Relaxed structures: P42/mnm Ti2N(110) on I4/mmm Ba2ZrO4(110)

2 cells of Ti2N(110) on 1 of Ba2ZrO4(110), with [001] along [1-10]; the film is strained by −2.2% and −3.7% in the plane and +1.7% along its normal. The learned potential PET-MAD placed the film on the substrate, for up to three pairs of terminations. DFT then relaxed up to 6 Å on each side of the interface, with the rest of the substrate held and the rest of the film rigid, and the same atoms of each slab alone.

The interface (14 Ba, 16 N, 28 O, 32 Ti and 7 Zr atoms), relaxed in r2SCAN+rVV10:
97
Lattice="5.9137 0 0 -2.9569 6.7154 0 0 0 48" pbc="T T F"
O 3.986 0.004 7.109
O 0.184 2.02 8.142
O 3.141 4.7 8.13
Zr 5.638 0.001 8.151
Ba 2.83 2.055 8.189
Ba -0.126 4.666 8.185
O 1.611 0 9.53
O 1.638 6.713 9.827
Zr 2.928 0 11.102
Ba 0.01 1.976 11.147
O 2.961 2.127 11.095
O -0.003 4.588 11.094
Ba 2.972 4.741 11.148
O 1.478 0 12.611
O 4.435 0 12.611
Zr 0 0 14.09
Ba 2.957 1.982 14.09
O 0 2.119 14.09
O 2.957 4.597 14.09
Ba 0 4.733 14.09
O 1.478 0 15.568
O 4.435 0 15.568
Zr 2.957 0 17.047
Ba 0 1.982 17.047
O 2.957 2.119 17.047
O 0 4.597 17.047
Ba 2.957 4.733 17.047
O 1.478 0 18.525
O 4.435 0 18.525
Zr 0 0 20.003
Ba 2.957 1.982 20.003
O 0 2.119 20.003
O 2.957 4.597 20.003
Ba 0 4.733 20.003
O 1.478 0 21.482
O 4.435 0 21.482
Ba 0.007 1.979 22.937
O 2.93 2.118 22.919
O -0.028 4.601 22.923
Ba 2.965 4.74 22.938
Zr 2.956 0.002 22.96
O 4.477 0.003 24.392
O 1.478 0.004 24.481
Zr 5.892 0.004 25.949
Ba 2.987 1.957 25.872
Ba 0.03 4.767 25.872
O -0.035 2.119 26.11
O 2.922 4.605 26.108
O 4.257 0.006 27.279
Ti -0.068 2.751 28.093
Ti 2.888 3.975 28.093
Ti 2.878 0.005 28.749
Ti 5.699 0.004 28.838
N 1.335 0.004 30.169
N 4.284 0.005 30.223
Ti 1.407 1.995 30.184
N -0.111 3.324 30.177
N 2.845 3.401 30.176
Ti -1.549 4.729 30.183
Ti 4.282 2.027 30.254
Ti 1.326 4.698 30.254
Ti 2.813 0.005 31.642
Ti 5.788 0.004 31.657
Ti -0.124 3.355 32.285
Ti 2.833 3.371 32.285
N 2.829 0.005 33.734
N 5.785 0.005 33.734
Ti 1.35 1.367 33.734
Ti 4.307 1.367 33.734
N 1.35 3.363 33.733
N 4.307 3.363 33.733
Ti -1.607 5.359 33.733
Ti 1.35 5.359 33.733
Ti -0.129 3.363 35.191
Ti 2.828 3.363 35.191
Ti 2.828 0.005 35.823
Ti 5.785 0.005 35.823
Ti 1.35 1.991 37.242
Ti 4.306 1.991 37.242
Ti -1.607 4.728 37.241
Ti 1.35 4.728 37.241
N 1.35 0.001 37.264
N 4.307 0.001 37.264
N -0.129 3.361 37.257
N 2.828 3.361 37.257
Ti 2.828 0.001 38.731
Ti 5.785 0.001 38.731
Ti -0.129 3.361 39.332
Ti 2.828 3.361 39.332
Ti 1.349 1.38 40.692
Ti 4.306 1.38 40.692
N 1.347 3.356 40.673
N 4.303 3.356 40.673
Ti -1.607 5.335 40.691
Ti 1.35 5.335 40.691
N 2.826 0 40.932
N 5.783 0 40.932

The slab of I4/mmm Ba2ZrO4(110) alone (14 Ba, 28 O and 7 Zr atoms), relaxed in r2SCAN+rVV10:
49
Lattice="5.9137 0 0 -2.9569 6.7154 0 0 0 33.6" pbc="T T F"
O 3.986 0.004 6.864
Zr 5.638 0.001 7.906
O 0.184 2.02 7.896
Ba 2.83 2.055 7.944
Ba -0.126 4.666 7.94
O 3.141 4.7 7.885
O 1.611 0 9.285
O 1.638 6.713 9.582
O 2.961 2.127 10.849
O -0.003 4.588 10.849
Zr 2.928 0 10.857
Ba 0.01 1.976 10.902
Ba 2.972 4.741 10.903
O 1.478 0 12.366
O 4.435 0 12.366
Zr 0 0 13.845
Ba 2.957 1.982 13.845
O 0 2.119 13.845
O 2.957 4.597 13.845
Ba 0 4.733 13.845
O 1.478 0 15.323
O 4.435 0 15.323
Zr 2.957 0 16.802
Ba 0 1.982 16.802
O 2.957 2.119 16.802
O 0 4.597 16.802
Ba 2.957 4.733 16.802
O 1.478 0 18.28
O 4.435 0 18.28
Zr 0 0 19.758
Ba 2.957 1.982 19.758
O 0 2.119 19.758
O 2.957 4.597 19.758
Ba 0 4.733 19.758
O 1.478 0 21.237
O 4.435 0 21.237
Ba 0.014 1.97 22.702
O -0.002 4.594 22.747
Ba 2.972 4.745 22.701
Zr -0.028 6.714 22.738
O 2.958 2.12 22.75
O 1.625 6.712 24.027
O -1.355 6.715 24.31
Zr 5.655 0 25.685
O 0.185 2.021 25.678
Ba 2.846 2.042 25.654
Ba -0.111 4.675 25.657
O 3.144 4.695 25.685
O 4.012 0.002 26.745

The strained slab of P42/mnm Ti2N(110) alone (16 N and 32 Ti atoms), relaxed in r2SCAN+rVV10:
48
Lattice="5.9137 0 0 -2.9569 6.7154 0 0 0 25.92" pbc="T T F"
Ti -0.163 3.382 6.643
Ti 2.794 3.382 6.643
Ti 2.794 0.007 7.134
Ti 5.751 0.007 7.134
N 1.316 0.013 8.489
N 4.272 0.013 8.489
Ti 1.315 2.003 8.572
Ti 4.272 2.003 8.572
N -0.163 3.37 8.636
N 2.794 3.37 8.636
Ti -1.641 4.739 8.582
Ti 1.316 4.739 8.582
Ti 2.794 0.015 9.992
Ti 5.751 0.015 9.992
Ti -0.163 3.367 10.671
Ti 2.794 3.367 10.671
N 2.794 0.011 12.101
N 5.751 0.011 12.101
Ti 1.316 1.372 12.101
Ti 4.272 1.372 12.101
N 1.316 3.369 12.101
N 4.272 3.369 12.101
Ti -1.641 5.365 12.101
Ti 1.316 5.365 12.101
Ti -0.163 3.369 13.558
Ti 2.794 3.369 13.558
Ti 2.794 0.011 14.19
Ti 5.751 0.011 14.19
N 1.315 0.006 15.631
N 4.272 0.006 15.631
Ti 1.315 1.997 15.609
Ti 4.272 1.997 15.609
N -0.163 3.366 15.624
N 2.793 3.366 15.624
Ti -1.642 4.734 15.608
Ti 1.315 4.734 15.608
Ti 2.794 0.007 17.099
Ti 5.751 0.007 17.099
Ti -0.164 3.366 17.699
Ti 2.793 3.366 17.699
N 1.312 3.362 19.04
N 4.269 3.362 19.04
Ti 1.315 1.386 19.059
Ti 4.271 1.386 19.059
Ti -1.642 5.341 19.058
Ti 1.315 5.341 19.058
N 2.792 0.006 19.299
N 5.749 0.006 19.299

The interface (14 Ba, 16 N, 28 O, 32 Ti and 7 Zr atoms), relaxed in r2SCAN+rVV10:
97
Lattice="5.9137 0 0 -2.9569 6.7154 0 0 0 48" pbc="T T F"
O 3.986 0.004 6.795
Zr 5.638 0.001 7.837
O 0.184 2.02 7.828
O 3.141 4.7 7.816
Ba 2.83 2.055 7.875
Ba -0.126 4.666 7.871
O 1.611 0 9.216
O 1.638 6.713 9.513
Zr 2.928 0 10.788
Ba 0.01 1.976 10.833
O 2.961 2.127 10.78
O -0.003 4.588 10.78
Ba 2.972 4.741 10.834
O 1.478 0 12.297
O 4.435 0 12.297
Zr 0 0 13.776
Ba 2.957 1.982 13.776
O 0 2.119 13.776
O 2.957 4.597 13.776
Ba 0 4.733 13.776
O 1.478 0 15.254
O 4.435 0 15.254
Zr 2.957 0 16.733
Ba 0 1.982 16.733
O 2.957 2.119 16.733
O 0 4.597 16.733
Ba 2.957 4.733 16.733
O 1.478 0 18.211
O 4.435 0 18.211
Zr 0 0 19.689
Ba 2.957 1.982 19.689
O 0 2.119 19.689
O 2.957 4.597 19.689
Ba 0 4.733 19.689
O 1.478 0 21.168
O 4.435 0 21.168
Ba 0.012 1.978 22.613
O 2.897 2.111 22.595
O -0.001 4.594 22.575
Ba 2.949 4.723 22.578
Zr -0.008 6.66 22.66
O 4.473 0.124 24.073
O 1.496 0.018 24.186
Ba 2.939 2.093 25.34
O 2.839 4.595 25.313
Zr 2.906 6.557 25.544
O -0.023 2.003 25.845
Ba 0.01 4.634 26.079
O 4.307 0.081 27.071
Ti -0.114 1.516 27.823
Ti 2.857 1.201 28.009
N 2.842 4.742 29.155
N -0.119 4.759 29.162
N 1.346 1.407 29.317
Ti 1.362 3.431 29.343
Ti 4.325 3.425 29.314
Ti -1.612 6.105 29.316
Ti 1.379 6.109 29.268
N 4.324 1.414 29.362
Ti -0.114 1.383 30.735
Ti 2.831 1.389 30.765
Ti -0.116 4.775 31.369
Ti 2.836 4.768 31.359
Ti 1.356 0.035 32.843
Ti 4.313 0.035 32.843
N -0.122 1.398 32.83
N 2.834 1.407 32.838
Ti 1.353 2.765 32.827
Ti 4.318 2.766 32.828
N -1.601 4.758 32.826
N 1.359 4.759 32.825
Ti -0.123 4.758 34.288
Ti 2.834 4.758 34.288
Ti -0.122 1.399 34.919
Ti 2.834 1.399 34.919
Ti -1.601 6.117 36.349
Ti 1.356 6.117 36.349
N 1.356 1.395 36.357
N 4.313 1.395 36.357
Ti 1.356 3.391 36.355
Ti 4.313 3.391 36.355
N -0.123 4.755 36.361
N 2.834 4.755 36.361
Ti -0.123 1.396 37.802
Ti 2.834 1.396 37.802
Ti -0.123 4.756 38.445
Ti 2.834 4.756 38.445
Ti 1.356 2.741 39.843
Ti 4.313 2.741 39.843
Ti 1.356 0.049 39.858
Ti 4.313 0.049 39.858
N -1.602 4.754 39.891
N 1.355 4.754 39.891
N -0.122 1.394 39.951
N 2.835 1.394 39.951
Ti -0.123 4.744 41.244
Ti 2.834 4.744 41.244

The strained slab of P42/mnm Ti2N(110) alone (16 N and 32 Ti atoms), relaxed in r2SCAN+rVV10:
48
Lattice="5.9137 0 0 -2.9569 6.7154 0 0 0 26.88" pbc="T T F"
Ti -0.207 1.414 6.813
Ti 2.75 1.413 6.813
Ti 1.272 3.441 8.122
Ti 4.229 3.441 8.123
N -0.207 4.779 8.056
N 2.75 4.779 8.056
Ti -1.685 6.115 8.148
Ti 1.272 6.115 8.148
N 1.272 1.421 8.166
N 4.229 1.421 8.166
Ti -0.207 1.426 9.579
Ti 2.75 1.426 9.579
Ti -0.207 4.766 10.228
Ti 2.75 4.766 10.228
Ti 1.271 0.051 11.675
Ti 4.228 0.051 11.675
N -0.206 1.413 11.666
N 2.75 1.413 11.666
Ti 1.273 2.777 11.686
Ti 4.23 2.777 11.686
N -1.685 4.771 11.672
N 1.272 4.771 11.672
Ti -0.207 4.772 13.126
Ti 2.75 4.772 13.126
Ti -0.206 1.414 13.758
Ti 2.75 1.414 13.758
N 1.272 1.409 15.195
N 4.229 1.409 15.195
Ti 1.272 3.405 15.193
Ti 4.229 3.405 15.193
N -0.207 4.77 15.2
N 2.75 4.77 15.2
Ti -1.685 6.132 15.188
Ti 1.272 6.132 15.188
Ti -0.207 1.411 16.64
Ti 2.75 1.411 16.64
Ti -0.207 4.77 17.284
Ti 2.75 4.77 17.284
Ti 1.272 0.063 18.696
Ti 4.229 0.063 18.696
Ti 1.272 2.756 18.682
Ti 4.229 2.756 18.682
N -1.686 4.768 18.729
N 1.271 4.768 18.729
N -0.206 1.408 18.79
N 2.751 1.408 18.79
Ti -0.207 4.758 20.082
Ti 2.75 4.758 20.082

The interface (14 Ba, 16 N, 28 O, 32 Ti and 7 Zr atoms), relaxed in r2SCAN+rVV10:
97
Lattice="5.9137 0 0 -2.9569 6.7154 0 0 0 48" pbc="T T F"
O 3.986 0.004 6.715
O 0.184 2.02 7.748
O 3.141 4.7 7.736
Zr 5.638 0.001 7.757
Ba 2.83 2.055 7.795
Ba -0.126 4.666 7.791
O 1.611 0 9.136
O 1.638 6.713 9.433
Zr 2.928 0 10.709
O 2.961 2.127 10.701
O -0.003 4.588 10.7
Ba 0.01 1.976 10.753
Ba 2.972 4.741 10.754
O 1.478 0 12.217
O 4.435 0 12.217
Zr 0 0 13.696
Ba 2.957 1.982 13.696
O 0 2.119 13.696
O 2.957 4.597 13.696
Ba 0 4.733 13.696
O 1.478 0 15.174
O 4.435 0 15.174
Zr 2.957 0 16.653
Ba 0 1.982 16.653
O 2.957 2.119 16.653
O 0 4.597 16.653
Ba 2.957 4.733 16.653
O 1.478 0 18.131
O 4.435 0 18.131
Zr 0 0 19.61
Ba 2.957 1.982 19.61
O 0 2.119 19.61
O 2.957 4.597 19.61
Ba 0 4.733 19.61
O 1.478 0 21.088
O 4.435 0 21.088
Ba 0.03 2.008 22.523
O -0.013 4.592 22.487
Ba 2.977 4.695 22.525
O 2.919 2.088 22.58
Zr -0.003 6.676 22.575
O 4.62 0.008 23.863
O -1.236 6.65 24.262
O 0.201 2.043 25.32
O 3.085 4.644 25.33
Zr 2.874 6.693 25.406
Ba 2.921 2.048 25.451
Ba -0.091 4.618 25.775
O 4.187 0 26.654
Ti 4.288 0.195 28.528
N 2.8 1.682 28.601
N -0.159 1.667 28.655
Ti 1.323 0.242 28.777
N -1.619 4.973 28.8
Ti 1.317 2.959 28.937
N 1.319 4.908 28.9
Ti 4.278 2.984 28.995
Ti -0.156 5.034 30.199
Ti 2.814 5.028 30.187
Ti -0.164 1.479 30.849
Ti 2.803 1.48 30.836
N 1.323 1.524 32.294
N 4.277 1.52 32.303
Ti 1.324 3.517 32.271
Ti 4.279 3.521 32.26
N -0.157 4.88 32.306
N 2.803 4.88 32.302
Ti -1.634 6.25 32.365
Ti 1.322 6.252 32.367
Ti -0.156 1.525 33.761
Ti 2.8 1.525 33.761
Ti -0.156 4.882 34.393
Ti 2.801 4.882 34.393
Ti 1.322 0.164 35.85
Ti 4.279 0.164 35.85
N -0.156 1.525 35.851
N 2.801 1.525 35.851
Ti 1.322 2.886 35.851
Ti 4.279 2.886 35.851
N -1.635 4.882 35.85
N 1.322 4.882 35.85
Ti -0.157 4.883 37.269
Ti 2.8 4.883 37.269
Ti -0.157 1.528 37.944
Ti 2.8 1.528 37.944
Ti 1.322 3.516 39.332
Ti 4.278 3.516 39.332
N -0.157 4.883 39.309
N 2.8 4.883 39.309
Ti -1.635 6.248 39.328
Ti 1.322 6.248 39.328
N 1.321 1.523 39.452
N 4.278 1.523 39.452
Ti -0.158 1.521 40.837
Ti 2.799 1.521 40.837
Ti -0.161 4.882 41.329
Ti 2.796 4.882 41.329

The strained slab of P42/mnm Ti2N(110) alone (16 N and 32 Ti atoms), relaxed in r2SCAN+rVV10:
48
Lattice="5.9137 0 0 -2.9569 6.7154 0 0 0 25.92" pbc="T T F"
N -0.147 1.46 6.563
N 2.81 1.46 6.563
Ti 1.333 0.081 6.812
Ti 4.29 0.081 6.812
Ti 1.331 2.841 6.811
Ti 4.288 2.841 6.811
N -1.625 4.818 6.832
N 1.332 4.818 6.832
Ti -0.147 4.818 8.178
Ti 2.81 4.818 8.178
Ti -0.146 1.462 8.8
Ti 2.81 1.462 8.8
N 1.332 1.462 10.262
N 4.289 1.462 10.262
Ti 1.332 3.451 10.282
Ti 4.289 3.451 10.282
N -0.147 4.82 10.286
N 2.81 4.82 10.286
Ti -1.625 6.188 10.281
Ti 1.332 6.188 10.281
Ti -0.147 1.462 11.73
Ti 2.81 1.462 11.73
Ti -0.146 4.819 12.362
Ti 2.811 4.819 12.362
Ti 1.332 0.101 13.82
Ti 4.289 0.101 13.82
N -0.146 1.462 13.82
N 2.811 1.462 13.82
Ti 1.332 2.823 13.82
Ti 4.289 2.823 13.82
N -1.625 4.819 13.82
N 1.332 4.819 13.82
Ti -0.147 4.82 15.238
Ti 2.809 4.82 15.238
Ti -0.147 1.465 15.913
Ti 2.809 1.465 15.913
Ti 1.331 3.453 17.301
Ti 4.288 3.453 17.301
N -0.147 4.82 17.278
N 2.81 4.82 17.278
Ti -1.625 6.185 17.297
Ti 1.332 6.185 17.297
N 1.331 1.46 17.421
N 4.288 1.46 17.421
Ti -0.148 1.458 18.806
Ti 2.809 1.458 18.806
Ti -0.151 4.82 19.298
Ti 2.806 4.82 19.298
